Relaxed surfaces of HgLi2Te2 (Fdd2)

Miller indices refer to the conventional cell with roughly a = 9.7 Å, b = 10.8 Å, c = 10.5 Å. A slab's termination, or an adsorbate's site, needn't be the most stable one. Unless it was free, the lattice is the bulk crystal's, which may come from another functional.

A (010) slab (6 Hg, 12 Li and 12 Te atoms), relaxed in r2SCAN+rVV10:
30
Lattice="7.0822 0 0 -0.4126 7.0702 0 0 0 30.119" pbc="T T F"
Te 2.482 0.571 7.864
Hg 4.221 2.502 8.297
Te 6.053 4.434 8.369
Li 1.12 2.714 8.864
Li 3.972 6.134 9.252
Li 0.989 6.713 10.263
Te 2.42 4.325 10.811
Te 6.042 0.84 11.055
Hg 6.65 3.857 11.091
Li 4.061 2.598 12.156
Li 3.705 6.001 12.597
Hg 6.8 0.187 13.675
Te 5.791 4.401 13.658
Te 2.563 0.908 13.813
Li 0.691 2.817 14.766
Li 4.233 2.817 15.353
Te 6.104 0.908 16.306
Hg 3.259 0.187 16.444
Te 2.25 4.401 16.461
Li 0.163 6.001 17.522
Li 0.52 2.598 17.963
Hg 3.109 3.857 19.028
Te 2.501 0.84 19.064
Te 5.962 4.325 19.308
Li 4.53 6.713 19.856
Li 0.431 6.134 20.867
Li 4.661 2.714 21.255
Te 2.512 4.434 21.75
Hg 0.679 2.502 21.821
Te 6.023 0.571 22.255

A (100) slab (6 Hg, 12 Li and 12 Te atoms), relaxed in r2SCAN+rVV10:
30
Lattice="7.5058 0 0 -0.4341 7.4933 0 0 0 26.7616" pbc="T T F"
Te 4.435 4.791 7.056
Te 0.909 0.826 7.272
Hg 2.68 6.808 7.332
Li 2.063 3.267 7.46
Li 6.336 6.384 8.378
Li 7.282 2.069 9.605
Te 0.945 4.711 9.618
Hg 3.913 3.827 9.666
Te 4.661 1.023 9.772
Li 1.65 7.422 9.987
Li 5.484 7.418 12.014
Te 0.95 1.203 12.141
Hg -0.092 3.851 12.111
Te 4.694 4.742 12.206
Li 3.593 2.077 12.255
Li 3.376 5.824 14.507
Te 4.911 0.996 14.556
Te 0.733 4.949 14.621
Hg 0.125 0.105 14.65
Li 5.701 3.671 14.747
Li 1.867 3.675 16.775
Te 4.444 4.769 16.989
Hg 4.13 0.081 17.095
Te 1.163 0.964 17.143
Li 7.065 5.816 17.157
Li 6.553 2.637 18.383
Li 1.845 7.013 19.301
Hg 2.897 3.061 19.43
Te 0.692 4.573 19.49
Te 4.652 1.044 19.706
